Relaxed point defects in Hf3TiO8 (P-1)

Each is one defect in a periodic cell, named by the atoms that it adds and removes. Nearby atoms may have rearranged, and its site needn't be the most stable one. Unless it was free, the lattice is the bulk crystal's, which may come from another functional.

V in place of one Hf atom (Hf47O128Ti16V, charge +1), relaxed in r2SCAN:
192
Lattice="-8.3713 -10.4177 0.0014 -9.9486 0.1095 -10.1925 10.2267 0.1878 -10.21" pbc="T T T"
O -3.694 -4.805 -19.168
O -7.882 -10.02 -19.137
O -6.03 -5.761 -18.688
O -1.846 -0.538 -18.687
Hf -5.219 -3.874 -18.061
Hf -9.399 -9.079 -18.014
Ti -7.553 -6.018 -17.599
Ti -2.49 -6.006 -17.649
Ti 1.637 -0.84 -17.613
O -1.868 -4.238 -16.961
O -6.068 -9.46 -16.908
O -4.119 -5.143 -16.566
O -4.658 -2.537 -16.572
O 0.379 -2.523 -16.593
O -8.833 -7.776 -16.454
O -3.829 -7.745 -16.549
O 0.069 0.053 -16.549
O -1.496 -6.809 -16.267
O 2.696 -1.607 -16.264
O -6.533 -6.816 -16.218
O -2.359 -1.615 -16.239
Hf -7.273 -8.711 -15.474
Hf -2.274 -8.681 -15.496
Hf -3.117 -3.496 -15.52
Hf 1.91 -3.471 -15.519
Hf -4.804 -6.49 -15.118
Hf -5.671 -1.271 -15.113
Hf -0.649 -1.258 -15.087
Hf -9.804 -6.457 -15.015
O -1.409 -3.162 -14.361
O -6.453 -3.148 -14.361
O -10.54 -8.341 -14.262
O -5.588 -8.331 -14.314
O 0.901 -2.195 -14.055
O -13.026 -10.062 -14.024
O -8.028 -9.98 -14.005
O -2.969 -10.012 -14.031
O -3.272 -7.411 -14.03
O -8.886 -4.76 -14.05
O -3.859 -4.829 -14.039
O 1.212 -4.801 -14.05
O -4.167 -2.273 -14.012
O -8.182 -7.191 -13.813
O -11.117 -5.717 -13.655
O -1.03 -5.72 -13.66
O -6.921 -0.53 -13.661
O 3.151 -0.494 -13.675
O -6.116 -5.678 -13.64
O -1.899 -0.566 -13.618
Ti -14.654 -9.183 -12.971
Ti -4.572 -9.157 -12.964
Ti -5.358 -3.883 -13.029
Ti -0.391 -3.946 -12.99
Ti -9.645 -9.231 -12.863
V -7.574 -6.012 -12.555
Hf 6.51 -0.863 -12.55
Hf -2.713 -6.101 -12.534
Hf 2.327 -6.08 -12.545
Hf -3.61 -0.931 -12.519
Hf 1.476 -0.909 -12.55
O -6.954 -4.25 -11.971
O -6.107 -9.439 -11.88
O -1.057 -9.399 -11.901
O -1.931 -4.22 -11.907
O 3.132 -4.203 -11.907
O -11.194 -9.503 -11.848
O -3.891 -7.79 -11.558
O 1.166 -7.792 -11.557
O -9.769 -2.687 -11.561
O -4.758 -2.614 -11.57
O 0.308 -2.623 -11.575
O 5.353 -2.562 -11.574
O -13.976 -7.831 -11.543
O -9.068 -5.347 -11.549
O -4.273 -5.171 -11.452
O -9.023 -8.006 -11.447
O 0.793 -5.169 -11.44
O -5.149 0.011 -11.423
O -0.059 -0.037 -11.435
O 4.976 0.064 -11.443
O -6.699 -6.826 -11.279
O -11.649 -6.904 -11.074
O 3.454 -6.82 -11.054
O -7.477 -1.691 -11.079
O 2.611 -1.648 -11.076
O 7.661 -1.605 -11.078
O -1.581 -6.837 -11.049
O -2.453 -1.674 -11.046
Hf -8.21 -3.597 -10.453
Hf -12.447 -8.775 -10.386
Hf -7.415 -8.816 -10.42
Hf -2.315 -8.735 -10.416
Hf 2.718 -8.724 -10.416
Hf -3.191 -3.555 -10.414
Hf 1.861 -3.539 -10.424
Hf 6.91 -3.499 -10.44
Hf -9.917 -6.658 -10.024
Hf -14.995 -6.62 -9.97
Hf -4.873 -6.574 -9.977
Hf 0.148 -6.577 -9.969
Hf -10.807 -1.414 -9.959
Hf -5.786 -1.395 -9.961
Hf -0.729 -1.413 -9.971
Hf 4.326 -1.356 -9.988
O -5.684 -8.418 -9.37
O -6.511 -3.305 -9.363
O -15.744 -8.52 -9.319
O -10.73 -8.491 -9.294
O -0.604 -8.467 -9.32
O -11.565 -3.288 -9.319
O -1.472 -3.299 -9.333
O 3.58 -3.246 -9.341
O -8.036 -10.18 -8.965
O -2.978 -10.134 -8.956
O -8.916 -4.987 -9.035
O -3.841 -4.973 -8.968
O 1.213 -4.952 -8.956
O -13.078 -10.194 -8.936
O -13.449 -7.563 -8.82
O -8.379 -7.555 -8.848
O -3.372 -7.508 -8.849
O 1.689 -7.508 -8.788
O -9.243 -2.362 -8.845
O -4.221 -2.345 -8.842
O 0.837 -2.325 -8.842
O 5.881 -2.281 -8.844
O -6.207 -5.9 -8.577
O -11.214 -5.936 -8.525
O -1.123 -5.914 -8.478
O -7.05 -0.723 -8.49
O -1.994 -0.71 -8.498
O 3.044 -0.647 -8.531
Hf -4.514 -9.189 -7.874
Hf -10.402 -4.054 -7.88
Hf -5.369 -4.038 -7.869
Hf -14.612 -9.264 -7.835
Hf -9.568 -9.241 -7.848
Hf -0.316 -4.025 -7.85
Ti -7.701 -6.204 -7.411
Ti -2.631 -6.178 -7.362
Ti -3.526 -0.98 -7.411
Ti 1.526 -0.941 -7.429
Ti 6.565 -0.93 -7.42
O -6.203 -9.575 -6.759
O -7.069 -4.422 -6.765
O -11.245 -9.63 -6.72
O -1.137 -9.578 -6.71
O -2.015 -4.402 -6.728
O 3.034 -4.358 -6.748
O -8.977 -7.893 -6.379
O -3.882 -7.869 -6.376
O -9.303 -5.32 -6.386
O -4.276 -5.292 -6.368
O 0.792 -5.276 -6.361
O -4.81 -2.7 -6.379
O 0.235 -2.669 -6.379
O -5.128 -0.103 -6.353
O -0.073 -0.072 -6.368
O 4.967 -0.038 -6.371
O -6.651 -6.97 -6.074
O -2.497 -1.771 -6.056
O 2.557 -1.714 -6.069
O -1.586 -6.937 -5.996
Hf -7.448 -8.841 -5.3
Hf -2.358 -8.812 -5.269
Hf -3.281 -3.636 -5.301
Hf 1.778 -3.595 -5.314
Hf -10.006 -6.643 -4.904
Hf -4.942 -6.63 -4.893
Hf -5.819 -1.441 -4.899
Hf -0.78 -1.398 -4.909
O -5.723 -8.502 -4.156
O -6.598 -3.322 -4.152
O -10.777 -8.517 -4.147
O -1.566 -3.27 -4.144
O -8.152 -10.164 -3.835
O -8.466 -7.581 -3.835
O -3.408 -7.574 -3.818
O -3.956 -4.977 -3.837
O -4.286 -2.381 -3.831
O 0.749 -2.325 -3.844
O -6.205 -5.886 -3.46
O -2.029 -0.657 -3.463
Ti -9.754 -9.308 -2.788
Ti -5.568 -4.109 -2.788
Ti -0.514 -4.058 -2.834
Hf -2.848 -6.235 -2.33
Hf 1.334 -1.031 -2.349
O -6.243 -9.566 -1.698
O -2.021 -4.381 -1.67
O -4.389 -5.316 -1.243
O -0.19 -0.134 -1.23

V in place of one Hf atom (Hf47O128Ti16V, atomic moments summing to 1 μB), relaxed in r2SCAN:
192
Lattice="-8.3713 -10.4177 0.0014 -9.9486 0.1095 -10.1925 10.2267 0.1878 -10.21" pbc="T T T"
O -7.884 -10.016 -19.151
O -3.696 -4.802 -19.163
O -6.037 -5.751 -18.703
O -1.845 -0.544 -18.695
Hf -5.225 -3.872 -18.058
Hf -9.406 -9.079 -18.038
Ti -2.511 -6.007 -17.629
Ti 1.653 -0.806 -17.611
O -1.879 -4.234 -16.951
O -6.075 -9.448 -16.927
O -3.814 -7.732 -16.565
O -4.13 -5.135 -16.559
O -4.657 -2.533 -16.577
O 0.377 -2.524 -16.574
O 0.053 0.071 -16.552
O -8.843 -7.749 -16.529
O -6.527 -6.82 -16.261
O -1.495 -6.801 -16.256
O 2.69 -1.595 -16.255
O -2.355 -1.609 -16.244
Hf -7.313 -8.683 -15.466
Hf -2.275 -8.675 -15.503
Hf -3.13 -3.487 -15.506
Hf 1.913 -3.465 -15.506
Hf -4.833 -6.478 -15.104
Hf -5.671 -1.278 -15.103
Hf -0.642 -1.261 -15.093
Hf -9.795 -6.478 -15.022
O -5.578 -8.353 -14.351
O -6.454 -3.155 -14.35
O -1.412 -3.154 -14.352
O -10.586 -8.359 -14.316
O -13.041 -10.05 -14.029
O -8.019 -10.014 -14.018
O -2.963 -10.012 -14.037
O -3.282 -7.414 -14.033
O -8.214 -7.334 -13.959
O -8.863 -4.805 -14.022
O -3.857 -4.829 -14.034
O 1.215 -4.801 -14.042
O -4.143 -2.238 -14.028
O 0.898 -2.205 -14.037
O -6.137 -5.722 -13.656
O -1.031 -5.714 -13.659
O -6.925 -0.533 -13.657
O 3.161 -0.502 -13.66
O -11.115 -5.739 -13.649
O -1.886 -0.538 -13.639
Ti -14.657 -9.182 -12.977
Ti -4.573 -9.146 -12.982
Ti -10.453 -3.981 -12.998
Ti -5.42 -3.948 -12.998
Ti -0.393 -3.938 -12.984
Ti -9.62 -9.175 -12.925
V -7.661 -6.053 -12.526
Hf -2.722 -6.099 -12.539
Hf 2.324 -6.071 -12.546
Hf -3.587 -0.908 -12.534
Hf 1.467 -0.888 -12.549
Hf 6.508 -0.86 -12.546
O -11.169 -9.456 -11.88
O -6.105 -9.423 -11.899
O -1.059 -9.395 -11.903
O -6.952 -4.283 -11.917
O -1.928 -4.216 -11.9
O 3.127 -4.19 -11.905
O -13.976 -7.828 -11.552
O -3.892 -7.787 -11.563
O 1.162 -7.776 -11.567
O -9.776 -2.658 -11.553
O -4.75 -2.609 -11.567
O 0.302 -2.592 -11.566
O 5.348 -2.556 -11.571
O -8.982 -7.886 -11.529
O -9.177 -5.26 -11.502
O -4.262 -5.168 -11.453
O 0.789 -5.151 -11.442
O -5.126 0.021 -11.431
O -0.069 0.017 -11.44
O 4.975 0.07 -11.443
O -6.7 -6.829 -11.156
O -11.667 -6.88 -11.058
O -1.581 -6.833 -11.06
O 3.459 -6.814 -11.065
O -7.472 -1.692 -11.078
O -2.447 -1.653 -11.052
O 2.605 -1.628 -11.068
O 7.654 -1.603 -11.073
Hf -12.43 -8.768 -10.401
Hf -7.401 -8.761 -10.44
Hf -2.329 -8.723 -10.416
Hf 2.714 -8.711 -10.423
Hf -8.219 -3.593 -10.438
Hf -3.196 -3.544 -10.415
Hf 1.857 -3.521 -10.422
Hf 6.906 -3.497 -10.433
Hf -14.993 -6.617 -9.97
Hf -9.926 -6.617 -10.016
Hf -4.918 -6.565 -9.993
Hf 0.142 -6.566 -9.976
Hf -10.8 -1.418 -9.965
Hf -5.771 -1.393 -9.973
Hf -0.724 -1.385 -9.974
Hf 4.325 -1.348 -9.985
O -5.674 -8.444 -9.365
O -15.745 -8.512 -9.326
O -10.707 -8.495 -9.328
O -0.609 -8.458 -9.334
O -11.562 -3.299 -9.323
O -6.511 -3.292 -9.346
O -1.469 -3.278 -9.337
O 3.576 -3.24 -9.342
O -8.031 -10.166 -8.965
O -2.982 -10.133 -8.961
O -8.904 -4.976 -8.99
O -3.85 -4.959 -8.967
O 1.208 -4.938 -8.962
O -13.074 -10.185 -8.944
O -13.445 -7.557 -8.826
O -8.392 -7.542 -8.848
O -3.369 -7.506 -8.85
O 1.692 -7.501 -8.829
O -9.248 -2.354 -8.832
O -4.213 -2.331 -8.837
O 0.837 -2.312 -8.84
O 5.88 -2.28 -8.848
O -11.217 -5.931 -8.505
O -6.199 -5.902 -8.532
O -1.126 -5.898 -8.492
O -7.043 -0.718 -8.495
O -1.992 -0.703 -8.496
O 3.05 -0.66 -8.515
Hf -9.559 -9.232 -7.86
Hf -4.517 -9.194 -7.872
Hf -10.411 -4.044 -7.861
Hf -5.373 -4.03 -7.86
Hf -0.322 -4.012 -7.852
Hf -14.611 -9.254 -7.84
Ti -7.714 -6.192 -7.406
Ti -2.643 -6.175 -7.385
Ti 2.385 -6.135 -7.414
Ti -3.522 -0.971 -7.411
Ti 1.526 -0.945 -7.418
Ti 6.57 -0.928 -7.418
O -6.206 -9.581 -6.752
O -11.249 -9.614 -6.736
O -1.15 -9.571 -6.734
O -7.07 -4.413 -6.746
O -2.023 -4.388 -6.743
O 3.03 -4.361 -6.748
O -8.979 -7.888 -6.381
O -3.919 -7.874 -6.376
O -9.312 -5.308 -6.366
O -4.271 -5.289 -6.364
O 0.785 -5.268 -6.355
O -4.807 -2.695 -6.37
O 0.239 -2.669 -6.375
O -5.13 -0.098 -6.356
O -0.082 -0.073 -6.363
O 4.965 -0.046 -6.37
O -6.666 -6.965 -6.059
O 2.555 -1.727 -6.059
O -1.606 -6.937 -6.022
O -2.497 -1.759 -6.046
Hf -7.454 -8.841 -5.297
Hf -2.383 -8.811 -5.29
Hf -3.27 -3.635 -5.297
Hf 1.778 -3.612 -5.301
Hf -10.007 -6.641 -4.898
Hf -4.95 -6.625 -4.897
Hf -5.818 -1.437 -4.897
Hf -0.773 -1.413 -4.901
O -5.731 -8.5 -4.151
O -10.775 -8.52 -4.149
O -6.594 -3.315 -4.146
O -1.548 -3.291 -4.149
O -8.148 -10.174 -3.833
O -8.464 -7.576 -3.834
O -3.416 -7.568 -3.824
O -3.958 -4.972 -3.834
O -4.284 -2.38 -3.826
O 0.762 -2.346 -3.836
O -6.207 -5.878 -3.455
O -2.023 -0.666 -3.452
Ti -9.755 -9.311 -2.783
Ti -5.567 -4.102 -2.784
Hf -2.855 -6.233 -2.335
Hf 1.331 -1.035 -2.343
O -6.242 -9.57 -1.696
O -2.035 -4.371 -1.683
O -4.395 -5.309 -1.241
O -0.2 -0.116 -1.235

N in place of one O atom (Hf24NO63Ti8, charge +3), loosely relaxed in r2SCAN:
96
Lattice="1.7164 -10.3785 -0.0074 -9.2295 -5.2284 0.0051 0.9972 -5.0406 -10.205" pbc="T T T"
Hf -4.024 -11.823 -10.086
Hf 0.023 -6.748 -10.066
Hf -3.123 -16.898 -10.048
Hf 1.028 -11.815 -10.01
O -5.41 -8.415 -9.499
O -0.662 -8.594 -9.375
O 0.238 -13.662 -9.348
O -4.855 -13.594 -9.274
O -2.082 -15.335 -8.987
O -3.074 -10.203 -9.009
O -6.644 -18.074 -8.856
O -7.158 -15.43 -8.947
O -2.506 -12.73 -8.867
O -7.603 -12.796 -8.849
O -3.226 -7.484 -8.829
O -4.435 -16.283 -8.529
O -0.272 -11.173 -8.476
O -5.67 -10.881 -8.524
O -0.871 -5.861 -8.489
N -6.842 -10.043 -8.358
Hf -3.626 -14.393 -7.881
Hf 0.48 -9.31 -7.868
Hf -4.376 -9.096 -7.902
Hf 1.294 -14.358 -7.82
Ti -5.941 -16.496 -7.44
Ti -1.819 -11.412 -7.414
Ti -2.684 -6.169 -7.398
Ti -7.086 -11.736 -7.319
O -6.418 -9.245 -7.226
O -5.35 -14.774 -6.765
O -0.338 -14.744 -6.785
O -1.235 -9.609 -6.776
O -2.543 -15.668 -6.388
O -3.078 -13.041 -6.412
O -3.538 -10.432 -6.402
O 1.057 -7.917 -6.385
O -3.926 -7.811 -6.408
O 0.842 -5.299 -6.374
O 1.878 -13.085 -6.335
O 1.629 -10.457 -6.314
O -1.635 -6.932 -6.077
O -5.006 -17.313 -6.029
O -5.851 -12.17 -6.025
O -0.799 -12.127 -6.019
Hf -1.569 -14.008 -5.284
Hf -7.519 -8.8 -5.278
Hf -2.44 -8.831 -5.306
Hf -6.596 -14.082 -5.242
Hf -4.107 -11.827 -4.932
Hf 0.936 -11.8 -4.88
Hf -4.992 -6.622 -4.896
Hf 0.057 -6.595 -4.889
O -5.715 -8.589 -4.299
O -4.86 -13.727 -4.194
O -0.724 -8.475 -4.183
O -1.556 -3.307 -4.147
O -7.637 -12.781 -3.857
O -2.57 -12.771 -3.866
O -3.085 -10.195 -3.883
O -3.969 -4.997 -3.856
O -8.169 -10.182 -3.843
O -8.449 -7.584 -3.822
O -3.469 -7.614 -3.824
O -7.301 -15.361 -3.724
O -5.34 -11.083 -3.462
O -1.182 -5.877 -3.471
O -0.286 -11.038 -3.427
O -6.212 -5.93 -3.419
Ti -3.836 -14.49 -2.807
Ti -4.724 -9.324 -2.837
Ti 0.291 -9.214 -2.828
Ti -0.54 -4.104 -2.793
Hf -7.052 -11.462 -2.358
Hf -2.02 -11.42 -2.403
Hf -2.864 -6.257 -2.364
Hf -7.899 -6.24 -2.283
O -5.371 -14.738 -1.748
O -6.235 -9.551 -1.732
O -1.171 -9.553 -1.703
O -2.078 -4.38 -1.721
O -3.162 -13.1 -1.424
O 1.079 -7.961 -1.389
O 0.157 -2.773 -1.387
O -3.531 -10.455 -1.298
O -4.038 -7.904 -1.341
O -4.423 -5.314 -1.292
O 0.666 -5.328 -1.242
O -0.91 -12.222 -0.905
O -5.883 -12.136 -0.858
O -6.761 -7.046 -0.852
O -1.699 -6.99 -0.882
O 1.728 -10.539 -0.767
Hf -3.383 -3.746 -0.28
Hf -6.502 -14.01 -0.193
Hf -7.514 -8.939 -0.236
Hf -2.453 -8.866 -0.243

N in place of one O atom (Hf24NO63Ti8, charge +2, atomic moments summing to 0.8 μB), loosely relaxed in r2SCAN:
96
Lattice="1.7164 -10.3785 -0.0074 -9.2295 -5.2284 0.0051 0.9972 -5.0406 -10.205" pbc="T T T"
Hf -3.193 -16.967 -10.002
Hf -3.927 -11.79 -9.963
Hf 1.009 -11.783 -9.967
Hf 0.107 -6.552 -9.975
O -4.835 -13.665 -9.385
O 0.283 -13.668 -9.353
O -5.668 -8.45 -9.328
O -0.588 -8.473 -9.345
O -2.125 -15.355 -8.964
O -8.028 -10.18 -8.953
O -7.212 -15.39 -8.902
O -7.53 -12.735 -8.852
O -2.485 -12.747 -8.857
O -2.943 -10.156 -8.935
O -3.346 -7.541 -8.873
O -6.664 -17.931 -8.833
O -5.334 -11.103 -8.625
O -4.484 -16.276 -8.529
O -0.293 -11.123 -8.485
O -1.151 -5.904 -8.492
Hf -3.67 -14.416 -7.873
Hf -4.495 -9.21 -7.889
Hf 1.384 -14.411 -7.846
Hf 0.476 -9.234 -7.82
Ti -5.995 -16.587 -7.42
Ti -1.833 -11.378 -7.403
Ti -6.826 -11.346 -7.431
Ti -2.696 -6.166 -7.425
O -6.194 -9.618 -6.78
O -5.349 -14.791 -6.745
O -0.328 -14.778 -6.747
O -1.187 -9.61 -6.733
O -2.591 -15.643 -6.376
O 1.96 -13.079 -6.373
O -3.125 -13.041 -6.393
O 1.625 -10.482 -6.363
O 1.092 -7.893 -6.377
O -3.937 -7.843 -6.417
O 0.792 -5.285 -6.373
O -3.455 -10.466 -6.348
O -4.973 -17.362 -6.06
O -0.795 -12.157 -6.05
O -1.639 -6.954 -6.056
O -5.838 -12.152 -6.041
Hf -6.596 -14.066 -5.318
Hf -1.596 -14.009 -5.315
Hf -7.433 -8.873 -5.303
Hf -2.416 -8.814 -5.341
Hf -4.151 -11.787 -4.868
Hf 0.924 -11.829 -4.933
Hf -4.983 -6.611 -4.92
Hf 0.075 -6.627 -4.941
O -5.666 -8.515 -4.236
O -0.715 -8.494 -4.163
O -1.578 -3.316 -4.157
O -4.935 -13.653 -4.063
O -2.598 -12.734 -3.858
O -7.28 -15.418 -3.846
O -7.639 -12.843 -3.841
O -8.101 -10.222 -3.834
O -3.089 -10.139 -3.842
O -8.509 -7.662 -3.819
O -3.435 -7.583 -3.822
O -3.988 -4.973 -3.821
O -0.307 -11.07 -3.464
O -6.261 -5.885 -3.488
O -1.13 -5.847 -3.469
O -5.379 -10.918 -3.339
Ti -4.51 -9.152 -2.875
Ti -3.863 -14.516 -2.77
Ti 0.306 -9.299 -2.809
Ti -0.508 -4.066 -2.839
Hf -7.082 -11.563 -2.409
Hf -8 -6.267 -2.391
Hf -2.007 -11.455 -2.345
Hf -2.801 -6.227 -2.335
O -6.313 -8.674 -1.761
O -1.194 -9.572 -1.712
O -1.992 -4.359 -1.695
O -5.335 -14.924 -1.586
O -3.168 -13.159 -1.383
O -3.88 -7.951 -1.395
O 1.031 -7.949 -1.38
O -3.545 -10.496 -1.256
N -6.388 -7.385 -1.302
O 0.208 -2.701 -1.313
O 1.494 -10.496 -1.239
O -4.337 -5.335 -1.219
O 0.835 -5.309 -1.211
O -5.901 -12.185 -0.905
O -0.87 -12.186 -0.868
O -1.666 -6.984 -0.861
Hf -6.657 -14.104 -0.205
Hf -2.423 -8.918 -0.213
Hf -3.309 -3.698 -0.217
Hf -7.652 -8.943 -0.053

N in place of one O atom (Hf24NO63Ti8, atomic moments summing to 0.8 μB), loosely relaxed in r2SCAN:
96
Lattice="1.7164 -10.3785 -0.0074 -9.2295 -5.2284 0.0051 0.9972 -5.0406 -10.205" pbc="T T T"
Hf -3.185 -16.966 -9.991
Hf -4.034 -11.774 -10
Hf 0.995 -11.75 -9.976
Hf 0.14 -6.555 -9.987
O 0.244 -13.654 -9.352
O -4.784 -13.673 -9.35
O -5.65 -8.483 -9.344
O -0.604 -8.451 -9.349
O -2.117 -15.337 -8.971
O -8.026 -10.166 -8.963
O -2.976 -10.148 -8.976
O -7.151 -15.356 -8.923
O -6.68 -17.922 -8.844
O -7.533 -12.726 -8.845
O -2.489 -12.712 -8.848
O -3.349 -7.522 -8.837
O -4.454 -16.293 -8.501
O -5.309 -11.108 -8.508
O -0.279 -11.082 -8.509
O -1.136 -5.891 -8.509
Hf -3.647 -14.41 -7.865
Hf 1.383 -14.391 -7.877
Hf -4.505 -9.221 -7.872
Hf 0.522 -9.207 -7.869
Ti -5.994 -16.553 -7.43
Ti -6.839 -11.376 -7.431
Ti -1.817 -11.359 -7.424
Ti -2.677 -6.165 -7.435
O -0.307 -14.77 -6.754
O -6.211 -9.597 -6.764
O -1.174 -9.581 -6.755
O -5.345 -14.782 -6.749
O -2.556 -15.674 -6.376
O -3.091 -13.073 -6.38
O 1.94 -13.054 -6.389
O -3.421 -10.488 -6.372
O 1.629 -10.459 -6.365
O -3.965 -7.894 -6.375
O 1.105 -7.878 -6.396
O 0.775 -5.281 -6.377
O -4.975 -17.338 -6.051
O -0.786 -12.134 -6.062
O -1.648 -6.971 -6.078
O -5.831 -12.159 -6.05
Hf -6.594 -14.046 -5.304
Hf -1.552 -14.015 -5.31
Hf -7.465 -8.834 -5.347
Hf -2.43 -8.838 -5.309
Hf 0.072 -6.652 -4.964
Hf -4.113 -11.819 -4.899
Hf 0.931 -11.789 -4.91
Hf -4.958 -6.629 -4.901
O -4.878 -13.7 -4.16
O -5.749 -8.516 -4.157
O -0.7 -8.504 -4.178
O -1.571 -3.262 -4.152
O -7.286 -15.374 -3.838
O -7.63 -12.789 -3.835
O -2.577 -12.761 -3.834
O -3.121 -10.168 -3.842
O -8.475 -7.584 -3.816
O -3.414 -7.559 -3.843
O -3.952 -4.974 -3.846
N -8.213 -10.129 -3.745
O -5.372 -11.081 -3.45
O -0.313 -11.04 -3.469
O -6.205 -5.877 -3.457
O -1.095 -5.851 -3.497
Ti -3.841 -14.479 -2.795
Ti -4.726 -9.302 -2.787
Ti 0.334 -9.268 -2.801
Ti -0.488 -3.981 -2.788
Hf -2.828 -6.224 -2.352
Hf -7.075 -11.466 -2.32
Hf -2.005 -11.429 -2.35
Hf -7.893 -6.244 -2.33
O -5.376 -14.75 -1.706
O -6.257 -9.571 -1.703
O -1.201 -9.546 -1.714
O -2.058 -4.373 -1.701
O -3.159 -13.133 -1.368
O -4.02 -7.942 -1.376
O 1.017 -7.92 -1.368
O 0.174 -2.709 -1.355
O 1.509 -10.476 -1.252
O -4.386 -5.325 -1.257
O -3.538 -10.507 -1.246
O 0.656 -5.293 -1.169
O -0.856 -12.172 -0.877
O -6.758 -7.004 -0.858
O -1.713 -6.991 -0.872
O -5.906 -12.194 -0.841
Hf -6.653 -14.085 -0.221
Hf -7.51 -8.901 -0.198
Hf -2.47 -8.879 -0.233
Hf -3.312 -3.699 -0.239
